Relaxed structures from a DFT study of gaseous BH(NHMe)2; name: bis(methylamino)borane

They can include metastable forms and fragments. An ion may have rearranged or come apart. Learned potentials proposed many of the starting structures.

The neutral form of BH(NHMe)2 (1 B, 2 C, 9 H and 2 N atoms, singlet), relaxed in ωB97X-D3(BJ):
14
pbc="F F F"
B -0.804 0.052 -0.361
H -1.71 0.516 -1.003
C 0.003 -1.872 1.093
N -0.992 -1.192 0.287
H 0.317 -1.261 1.959
H 0.908 -2.117 0.507
H -0.398 -2.817 1.487
H -1.875 -1.661 0.197
C 0.691 2.038 -0.905
N 0.414 0.762 -0.275
H 1.529 1.975 -1.621
H 0.933 2.823 -0.166
H -0.2 2.365 -1.46
H 1.183 0.387 0.259

The cation of BH(NHMe)2 (1 B, 2 C, 9 H and 2 N atoms, charge +1, doublet), relaxed in ωB97X-D3(BJ):
14
pbc="F F F"
B -0.215 -0.229 0.138
H -0.956 -1.022 0.615
C 0.889 -1.902 -1.443
N 0.721 -0.58 -0.877
H 1.927 -2.242 -1.284
H 0.717 -1.861 -2.533
H 0.187 -2.603 -0.977
H 1.346 0.12 -1.269
C -1.057 1.724 1.551
N -0.2 1.136 0.542
H -0.436 2.16 2.352
H -1.726 0.961 1.966
H -1.646 2.543 1.103
H 0.447 1.795 0.116

The neutral form of B(NHMe)2 (1 B, 2 C, 8 H and 2 N atoms, doublet), relaxed in ωB97X-D3(BJ):
13
pbc="F F F"
B 0.159 -0.037 0.957
C 1.218 2.06 -0.019
N 0.49 0.807 -0.114
H 0.616 2.913 -0.377
H 1.474 2.244 1.033
H 2.157 2.035 -0.598
H 0.226 0.55 -1.055
C -1.141 -1.778 -0.35
N -0.589 -1.226 0.879
H -0.38 -2.286 -0.969
H -1.598 -0.979 -0.959
H -1.935 -2.506 -0.124
H -0.697 -1.798 1.697

The cation of B(NHMe)2 (1 B, 2 C, 8 H and 2 N atoms, charge +1, singlet), relaxed in ωB97X-D3(BJ):
13
pbc="F F F"
B 0.427 -0.32 -0.069
C 1.153 2.07 0.101
N 1.123 0.723 -0.517
H 0.791 2.812 -0.622
H 0.505 2.078 0.987
H 2.182 2.31 0.402
H 1.695 0.614 -1.348
C -1.675 -1.679 -0.017
N -0.286 -1.351 0.381
H -1.697 -2.675 -0.478
H -2.031 -0.936 -0.742
H -2.322 -1.661 0.87
H 0.135 -1.986 1.052

The anion of B(NHMe)2 (1 B, 2 C, 8 H and 2 N atoms, charge -1, singlet), relaxed in ωB97X-D3(BJ):
13
pbc="F F F"
B -0.313 -0.131 0.428
C -0.112 -2.493 -0.581
N 0.156 -1.078 -0.555
H -0.737 -2.733 0.293
H -0.662 -2.815 -1.491
H 0.81 -3.111 -0.518
H 0.733 -0.759 -1.334
C -0.123 2.394 0.906
N 0.144 1.206 0.136
H 0.798 2.868 1.309
H -0.669 3.171 0.33
H -0.753 2.105 1.761
H 0.727 1.377 -0.685
